Relaxed surfaces of Li2SnBr6 (R-3)

Miller indices refer to the conventional cell with roughly a = 6.8 Å, c = 20.5 Å. A slab's termination, or an adsorbate's site, needn't be the most stable one. Unless it was free, the lattice is the bulk crystal's, which may come from another functional.

A (0001) slab (12 Br, 4 Li and 2 Sn atoms), relaxed in r2SCAN+rVV10:
18
Lattice="6.6628 0 0 -3.3314 5.7702 0 0 0 23.6037" pbc="T T F"
Br -1.069 1.864 7.167
Br 2.251 3.913 7.167
Br -1.183 5.764 7.167
Sn 0 0 8.674
Li 3.331 1.923 8.667
Li 0 3.847 8.686
Br 4.516 0.013 10.186
Br 1.084 1.853 10.186
Br 4.394 3.905 10.186
Br -1.084 1.994 13.418
Br 2.147 3.834 13.418
Br -1.062 5.712 13.418
Li 0 0 14.918
Li 3.331 1.923 14.937
Sn 0 3.847 14.93
Br 1.069 1.983 16.437
Br -2.149 3.853 16.437
Br 1.08 5.704 16.437

A (10-17) slab (30 Br, 10 Li and 5 Sn atoms), relaxed in r2SCAN+rVV10:
45
Lattice="6.6628 0 0 -3.3314 14.8561 0 0 0 28.3661" pbc="T T F"
Br -2.083 13.691 7.278
Br 4.601 0.645 7.896
Li 0.043 13.421 8.719
Br 1.12 2.261 8.756
Sn -3.294 14.77 9.313
Br 4.43 4.174 9.592
Br 2.191 12.51 9.84
Li 3.362 1.75 10.14
Br 1.199 5.844 10.368
Br -1.192 14.212 10.805
Li 0.02 3.44 10.936
Br 4.41 7.553 11.153
Br 5.589 1.014 11.448
Sn 3.348 5.223 11.742
Br 1.079 9.424 12.018
Br 2.289 2.898 12.342
Li 0.011 6.97 12.542
Br -2.151 11.084 12.817
Br 5.493 4.598 13.118
Li 3.337 8.71 13.371
Br 1.057 12.79 13.609
Br 2.262 6.273 13.889
Sn 0 10.459 14.183
Br -2.262 14.645 14.477
Br -1.057 8.128 14.757
Li 3.326 12.208 14.995
Br 4.501 1.463 15.248
Br 2.151 9.834 15.549
Li -0.011 13.948 15.824
Br 1.042 3.163 16.024
Br -1.079 11.493 16.348
Sn -0.016 0.838 16.624
Br 4.405 5.048 16.918
Br 2.253 13.364 17.213
Li 3.311 2.621 17.43
Br 1.192 6.706 17.561
Br 2.132 0.217 17.998
Li -0.03 4.312 18.226
Br 4.472 8.408 18.526
Br 5.564 1.887 18.774
Sn 3.294 6.147 19.053
Br 2.211 3.801 19.611
Li -0.043 7.497 19.647
Br 5.393 5.416 20.47
Br 2.083 7.227 21.089

A (01-15) slab (24 Br, 8 Li and 4 Sn atoms), relaxed in r2SCAN+rVV10:
36
Lattice="6.6628 0 0 3.3314 11.4855 0 0 0 28.3443" pbc="T T F"
Br 5.459 11.188 7.263
Br 8.749 9.455 8.138
Li 6.651 0.146 8.641
Br 5.552 7.994 9.197
Sn 6.651 10.389 9.434
Br 4.523 1.202 9.658
Br 2.261 6.198 10.295
Li 3.319 8.681 10.521
Br 4.549 11.17 10.818
Br 5.476 4.641 11.317
Li 6.655 7.105 11.508
Br 7.738 9.576 11.704
Br 2.246 3.085 12.336
Sn 3.324 5.463 12.583
Br 4.407 7.84 12.849
Br 5.603 1.372 13.477
Li 6.661 3.866 13.648
Br 7.837 6.309 13.83
Br 5.489 11.281 14.515
Li 3.333 2.239 14.696
Br 4.391 4.732 14.868
Br 8.919 9.75 15.495
Sn 6.67 0.642 15.761
Br 1.085 3.019 16.008
Br 5.588 8.014 16.64
Li 6.671 10.485 16.836
Br 4.518 1.464 17.028
Br 2.114 6.42 17.526
Li 3.343 8.909 17.823
Br 4.402 11.392 18.049
Br 5.472 4.902 18.686
Sn 6.674 7.201 18.91
Br 7.773 9.596 19.148
Li 3.343 5.959 19.703
Br 4.576 8.135 20.206
Br 7.867 6.402 21.081

A (10-14) slab (18 Br, 6 Li and 3 Sn atoms), relaxed in r2SCAN+rVV10:
27
Lattice="6.6628 0 0 0 9.9309 0 0 0 26.2862" pbc="T T F"
Br 1.241 9.317 7.224
Br 4.591 0.988 8.269
Li 3.368 8.694 8.555
Br 5.511 7.542 9.413
Br 1.111 2.346 9.5
Sn 0.028 9.863 9.46
Li 3.35 1.51 10.721
Br 4.413 3.999 10.79
Br 2.128 8.954 10.769
Br 5.578 0.472 11.799
Li 0.011 2.948 11.913
Br 1.18 5.405 11.972
Br 2.278 2.068 13.141
Sn 3.331 4.47 13.143
Br 4.385 6.873 13.145
Br 5.483 3.535 14.314
Li 6.652 5.992 14.373
Br 1.085 8.468 14.488
Br 2.25 4.941 15.496
Br 4.535 9.917 15.517
Li 3.313 7.431 15.565
Br 5.552 6.595 16.786
Sn 6.635 9.009 16.826
Br 1.152 1.399 16.873
Li 3.295 0.246 17.731
Br 2.072 7.952 18.017
Br 5.422 9.554 19.063

A (0001) slab (18 Br, 6 Li and 3 Sn atoms), relaxed in r2SCAN+rVV10 with the first 9 atoms held:
27
Lattice="6.6628 0 0 -3.3314 5.7702 0 0 0 29.8832" pbc="T T F"
Br -1.093 1.988 13.419
Br 2.156 3.83 13.419
Br -1.063 5.723 13.419
Li 0 0 14.925
Sn 0 3.847 14.942
Li 3.331 1.923 14.959
Br 1.063 1.971 16.464
Br -2.156 3.864 16.464
Br 1.093 5.706 16.464
Br -1.069 1.864 7.167
Br 2.251 3.913 7.167
Br -1.183 5.764 7.167
Sn 0 0 8.674
Li 3.331 1.923 8.667
Li 0 3.847 8.686
Br 4.516 0.013 10.186
Br 1.084 1.853 10.186
Br 4.394 3.905 10.186
Br 2.247 0.071 19.698
Br 5.478 1.911 19.698
Br 2.269 3.789 19.698
Li 0 0 21.217
Sn 3.331 1.923 21.209
Li 0 3.847 21.197
Br 4.4 0.059 22.717
Br 1.183 1.93 22.717
Br 4.411 3.781 22.717

A (0001) slab (18 Br, 6 Li and 3 Sn atoms), relaxed in r2SCAN+rVV10 with the first 9 atoms held:
27
Lattice="6.6628 0 0 -3.3314 5.7701 0 0 0 29.7775" pbc="T T F"
Br -1.091 1.996 13.376
Br 2.148 3.828 13.376
Br -1.057 5.716 13.376
Li 0 0 14.867
Li 3.331 1.923 14.911
Sn 0 3.847 14.889
Br 1.057 1.977 16.401
Br -2.148 3.866 16.401
Br 1.091 5.697 16.401
Br -1.067 1.863 7.138
Br 2.252 3.915 7.138
Br -1.185 5.763 7.138
Sn 0 0 8.648
Li 3.331 1.923 8.637
Li 0 3.847 8.662
Br 4.517 0.013 10.161
Br 1.084 1.851 10.161
Br 4.393 3.906 10.161
Br 2.247 0.072 19.616
Br 5.477 1.91 19.616
Br 2.27 3.788 19.616
Li 0 0 21.14
Sn 3.331 1.923 21.13
Li 0 3.847 21.115
Br 4.398 0.061 22.64
Br 1.185 1.931 22.64
Br 4.411 3.779 22.64
